Relaxed structures: P63/mmc BaNiO3(10-10) on P-3m1 SrMg2Sb2(0001)

3 cells of BaNiO3(10-10) on 4 of SrMg2Sb2(0001), with [0001] along [11-20]; the film is strained by −1.1% and −3.1% in the plane and +1.5% along its normal. The learned potential PET-MAD placed the film on the substrate, for up to three pairs of terminations. DFT then relaxed up to 6 Å on each side of the interface, with the rest of the substrate held and the rest of the film rigid, and the same atoms of each slab alone.

The strained slab of P63/mmc BaNiO3(10-10) alone (30 Ba, 30 Ni and 90 O atoms), relaxed in r2SCAN+rVV10:
150
Lattice="4.7136 0 0 0 16.3283 0 0 0 35.84" pbc="T T F"
Ba 2.953 1.744 6.566
O 2.954 4.465 6.602
Ba 2.957 7.187 6.566
O 2.956 9.908 6.602
Ba 2.963 12.63 6.566
O 2.965 15.351 6.602
O 0.609 0.28 7.314
O 0.598 3.207 7.314
O 0.598 5.723 7.314
O 0.599 8.65 7.314
O 0.599 11.165 7.314
O 0.609 14.092 7.314
Ni 1.77 4.465 8.014
Ni 4.139 4.465 8.014
Ni 1.771 9.908 8.013
Ni 4.14 9.908 8.014
Ni 1.781 15.35 8.014
Ni 4.15 15.351 8.013
O 2.966 0.269 8.748
O 2.954 3.219 8.749
O 2.955 5.712 8.748
O 2.956 8.661 8.749
O 2.956 11.154 8.748
O 2.966 14.104 8.749
O 0.598 4.465 9.475
O 0.599 9.908 9.475
O 0.609 15.351 9.475
Ba 0.602 1.743 9.723
Ba 0.601 7.186 9.723
Ba 0.609 12.629 9.723
Ba 2.957 4.465 11.316
Ba 2.963 9.908 11.316
Ba 2.963 15.351 11.316
O 2.963 1.744 11.544
O 2.963 7.186 11.544
O 2.963 12.629 11.544
O 0.606 0.507 12.258
O 0.607 2.978 12.254
O 0.606 5.95 12.258
O 0.607 8.421 12.254
O 0.606 11.393 12.258
O 0.607 13.864 12.254
Ni 1.785 1.744 12.989
Ni 4.142 1.744 12.989
Ni 1.785 7.187 12.989
Ni 4.142 7.187 12.989
Ni 1.785 12.629 12.989
Ni 4.142 12.629 12.989
O 2.963 0.509 13.723
O 2.964 2.979 13.722
O 2.963 5.952 13.723
O 2.964 8.422 13.722
O 2.963 11.395 13.723
O 2.964 13.864 13.722
O 0.607 1.745 14.435
O 0.607 7.188 14.435
O 0.607 12.63 14.435
Ba 0.607 4.465 14.637
Ba 0.607 9.908 14.637
Ba 0.607 15.351 14.637
Ba 2.964 1.744 16.276
Ba 2.964 7.187 16.276
Ba 2.964 12.629 16.276
O 2.963 4.465 16.478
O 2.963 9.908 16.478
O 2.963 15.351 16.478
O 0.607 0.257 17.189
O 0.606 3.229 17.193
O 0.607 5.7 17.189
O 0.606 8.672 17.193
O 0.607 11.143 17.189
O 0.606 14.114 17.193
Ni 1.785 4.465 17.924
Ni 4.142 4.465 17.924
Ni 1.785 9.908 17.924
Ni 4.142 9.908 17.924
Ni 1.785 15.351 17.924
Ni 4.142 15.351 17.924
O 2.964 0.257 18.656
O 2.963 3.231 18.658
O 2.964 5.7 18.656
O 2.963 8.674 18.658
O 2.964 11.143 18.656
O 2.963 14.116 18.658
O 0.607 4.466 19.369
O 0.607 9.909 19.369
O 0.607 15.352 19.369
Ba 0.607 1.744 19.572
Ba 0.607 7.186 19.572
Ba 0.607 12.629 19.572
Ba 2.964 4.465 21.211
Ba 2.964 9.908 21.211
Ba 2.964 15.351 21.211
O 2.963 1.744 21.413
O 2.963 7.186 21.413
O 2.963 12.629 21.413
O 0.606 0.507 22.127
O 0.607 2.978 22.123
O 0.606 5.95 22.127
O 0.607 8.421 22.123
O 0.606 11.393 22.127
O 0.607 13.864 22.123
Ni 1.785 1.744 22.858
Ni 4.142 1.744 22.858
Ni 1.785 7.187 22.858
Ni 4.142 7.187 22.858
Ni 1.785 12.629 22.858
Ni 4.142 12.629 22.858
O 2.963 0.509 23.592
O 2.964 2.979 23.591
O 2.963 5.952 23.592
O 2.964 8.422 23.591
O 2.963 11.395 23.592
O 2.964 13.864 23.591
O 0.607 1.745 24.304
O 0.607 7.188 24.304
O 0.607 12.63 24.304
Ba 0.607 4.465 24.506
Ba 0.607 9.908 24.506
Ba 0.607 15.351 24.506
Ba 2.962 1.744 26.119
Ba 2.962 7.187 26.119
Ba 2.962 12.63 26.119
O 2.967 4.467 26.373
O 2.967 9.91 26.373
O 2.967 15.352 26.373
O 0.61 0.277 27.103
O 0.609 3.21 27.104
O 0.61 5.72 27.103
O 0.609 8.653 27.104
O 0.61 11.163 27.103
O 0.609 14.096 27.104
Ni 1.792 4.466 27.842
Ni 4.137 4.467 27.841
Ni 1.792 9.909 27.842
Ni 4.137 9.909 27.841
Ni 1.792 15.352 27.842
Ni 4.137 15.352 27.841
O 2.965 0.291 28.537
O 2.965 3.197 28.536
O 2.965 5.733 28.537
O 2.965 8.64 28.536
O 2.965 11.176 28.537
O 2.965 14.083 28.536
Ba 0.605 1.747 29.292
O 0.607 4.466 29.261
Ba 0.605 7.19 29.292
O 0.607 9.909 29.261
Ba 0.605 12.632 29.292
O 0.607 15.352 29.261
